Relaxed crystal structures

Eu3Ag2In9 (Immm), relaxed in r2SCAN:
{"group": "Immm", "cell": {"a": 4.793, "b": 10.698, "c": 13.926}, "sites": [["Eu", "2a", 0, 0, 0], ["Eu", "4i", 0, 0, 0.3012], ["Ag", "4h", 0, 0.179, 0.5], ["In", "2d", 0.5, 0, 0.5], ["In", "8l", 0, 0.2846, 0.1419], ["In", "8l", 0, 0.3664, 0.3496]]}

EuZnIn (Pnma), relaxed in r2SCAN:
{"group": "Pnma", "cell": {"a": 7.731, "b": 4.791, "c": 8.068}, "sites": [["Eu", "4c", 0.0069, 0.25, 0.709], ["Zn", "4c", 0.3067, 0.25, 0.4157], ["In", "4c", 0.1958, 0.25, 0.0878]]}

Eu2Cu9In8 (R-3m), relaxed in r2SCAN:
{"group": "R-3m", "cell": {"a": 9.401, "c": 13.474}, "sites": [["Eu", "6c", 0, 0, 0.3585], ["In", "6c", 0, 0, 0.1162], ["Cu", "9d", 0.5, 0, 0.5], ["In", "18f", 0.3194, 0, 0], ["Cu", "18h", 0.4983, 0.5017, 0.1614]]}

Eu2Cu3Ag6In8 (R-3m), relaxed in r2SCAN:
{"group": "R-3m", "cell": {"a": 9.76, "c": 14.081}, "sites": [["Eu", "6c", 0, 0, 0.3461], ["In", "6c", 0, 0, 0.1089], ["Cu", "9d", 0.5, 0, 0.5], ["In", "18f", 0.3095, 0, 0], ["Ag", "18h", 0.5019, 0.4981, 0.1555]]}

EuCuIn4 (Cmcm), relaxed in r2SCAN:
{"group": "Cmcm", "cell": {"a": 4.503, "b": 16.986, "c": 7.363}, "sites": [["Eu", "4c", 0, 0.1194, 0.25], ["Cu", "4c", 0, 0.7732, 0.25], ["In", "8f", 0, 0.3141, 0.0488], ["In", "4c", 0, 0.928, 0.25], ["In", "4b", 0, 0.5, 0]]}

Eu2Ag6Zn3In8 (R-3m), relaxed in r2SCAN:
{"group": "R-3m", "cell": {"a": 9.873, "c": 14.265}, "sites": [["Eu", "6c", 0, 0, 0.3412], ["In", "6c", 0, 0, 0.1046], ["Zn", "9d", 0.5, 0, 0.5], ["In", "18f", 0.3168, 0, 0], ["Ag", "18h", 0.5013, 0.4987, 0.1594]]}

Eu2Ag7Zn2In8 (C2/m), relaxed in r2SCAN:
{"group": "C2/m", "cell": {"a": 11.121, "b": 9.927, "c": 7.431, "beta": 99.08}, "sites": [["Eu", "4i", 0.6572, 0, 0.3405], ["In", "4i", 0.8957, 0, 0.1049], ["Ag", "2c", 0, 0, 0.5], ["Zn", "4e", 0.25, 0.25, 0], ["In", "4g", 0, 0.3155, 0], ["In", "8j", 0.1577, 0.1585, 0.3164], ["Ag", "8j", 0.0921, 0.2543, 0.6608], ["Ag", "4i", 0.3384, 0, 0.1523]]}

Eu3Cu2In9 (Immm), relaxed in r2SCAN:
{"group": "Immm", "cell": {"a": 4.687, "b": 10.904, "c": 13.433}, "sites": [["Eu", "2a", 0, 0, 0], ["Eu", "4i", 0, 0, 0.3095], ["Cu", "4h", 0, 0.2008, 0.5], ["In", "2d", 0.5, 0, 0.5], ["In", "8l", 0, 0.2845, 0.1328], ["In", "8l", 0, 0.3671, 0.3484]]}
